Relaxed surfaces of SnTh3 (Pm-3m)

Miller indices refer to the conventional cell with roughly a = 5.0 Å. A slab's termination, or an adsorbate's site, needn't be the most stable one. Unless it was free, the lattice is the bulk crystal's, which may come from another functional.

A (111) slab (5 Sn and 15 Th atoms), relaxed in r2SCAN:
20
Lattice="6.9878 0 0 3.4939 6.0516 0 0 0 27.031" pbc="T T F"
Sn 0 0 7.8
Th 5.311 3.067 7.911
Th 8.664 3.067 7.911
Th 6.988 5.97 7.911
Th 1.753 1.012 10.673
Th 5.235 1.012 10.673
Th 3.494 4.028 10.673
Sn 6.988 4.034 10.662
Sn 3.494 2.017 13.515
Th 6.988 2.017 13.515
Th 5.241 5.043 13.515
Th 8.735 5.043 13.515
Sn 0 0 16.369
Th 3.494 0.007 16.358
Th 1.753 3.023 16.358
Th 5.235 3.023 16.358
Th 1.676 0.968 19.12
Th 5.311 0.968 19.12
Th 3.494 4.116 19.12
Sn 6.988 4.034 19.231

A (111) slab with Th8 beyond the crystal's formula (6 Sn and 26 Th atoms), relaxed in r2SCAN:
32
Lattice="6.9878 0 0 0 12.1031 0 0 0 24.1782" pbc="T T F"
Th 3.494 0.109 7.794
Th 1.676 9.027 7.821
Th 5.312 9.027 7.821
Th 0 12.054 7.767
Th 1.846 3.004 7.851
Th 5.142 3.004 7.851
Sn 3.494 6.069 7.872
Th 0 6.12 7.954
Sn 3.494 2.046 10.613
Sn 0 8.069 10.626
Th 0 2.053 10.681
Th 3.494 8.124 10.736
Th 1.792 11.114 10.676
Th 5.196 11.114 10.676
Th 1.723 5.017 10.763
Th 5.265 5.017 10.763
Th 1.771 1.035 13.415
Th 5.217 1.035 13.415
Th 0 10.031 13.442
Th 3.494 3.999 13.497
Th 1.702 7.041 13.502
Th 5.286 7.041 13.502
Sn 0 4.006 13.565
Sn 3.494 10.086 13.552
Th 3.494 12.035 16.224
Th 1.648 3.047 16.327
Th 5.34 3.047 16.327
Sn 0 12.086 16.306
Th 0 5.943 16.384
Th 3.494 6.1 16.411
Th 1.818 9.128 16.357
Th 5.17 9.128 16.357

A (111) slab with Th8 beyond the crystal's formula (3 Sn and 17 Th atoms), relaxed in r2SCAN:
20
Lattice="6.9878 0 0 3.4939 6.0516 0 0 0 27.031" pbc="T T F"
Th 0 0 7.723
Th 5.326 3.075 7.862
Th 8.649 3.075 7.862
Th 6.988 5.953 7.862
Th 1.774 1.024 10.659
Th 5.214 1.024 10.659
Th 3.494 4.003 10.659
Sn 6.988 4.034 10.681
Sn 3.494 2.017 13.515
Th 6.988 2.017 13.515
Th 5.241 5.043 13.515
Th 8.735 5.043 13.515
Sn 0 0 16.35
Th 3.494 0.031 16.372
Th 1.774 3.01 16.372
Th 5.214 3.01 16.372
Th 1.661 0.959 19.169
Th 5.326 0.959 19.169
Th 3.494 4.133 19.169
Th 6.988 4.034 19.308

A (111) slab with Sn3Th beyond the crystal's formula (7 Sn and 13 Th atoms), relaxed in r2SCAN:
20
Lattice="6.9878 0 0 3.4939 6.0516 0 0 0 27.031" pbc="T T F"
Sn 4.646 2.682 7.613
Sn 10.053 5.804 7.811
Th 8.139 2.754 7.902
Th 6.454 5.671 7.902
Th 5.118 1.013 10.578
Th 3.436 3.925 10.578
Sn 6.966 4.022 10.728
Th 1.633 0.943 10.781
Sn 3.494 2.017 13.515
Th 6.988 2.017 13.515
Th 5.241 5.043 13.515
Th 8.735 5.043 13.515
Th 5.355 3.092 16.25
Sn 0.022 0.013 16.303
Th 3.551 0.109 16.453
Th 1.87 3.021 16.453
Th 5.837 1.28 19.129
Th 4.027 4.415 19.129
Sn 7.416 4.282 19.22
Sn 2.342 1.352 19.418
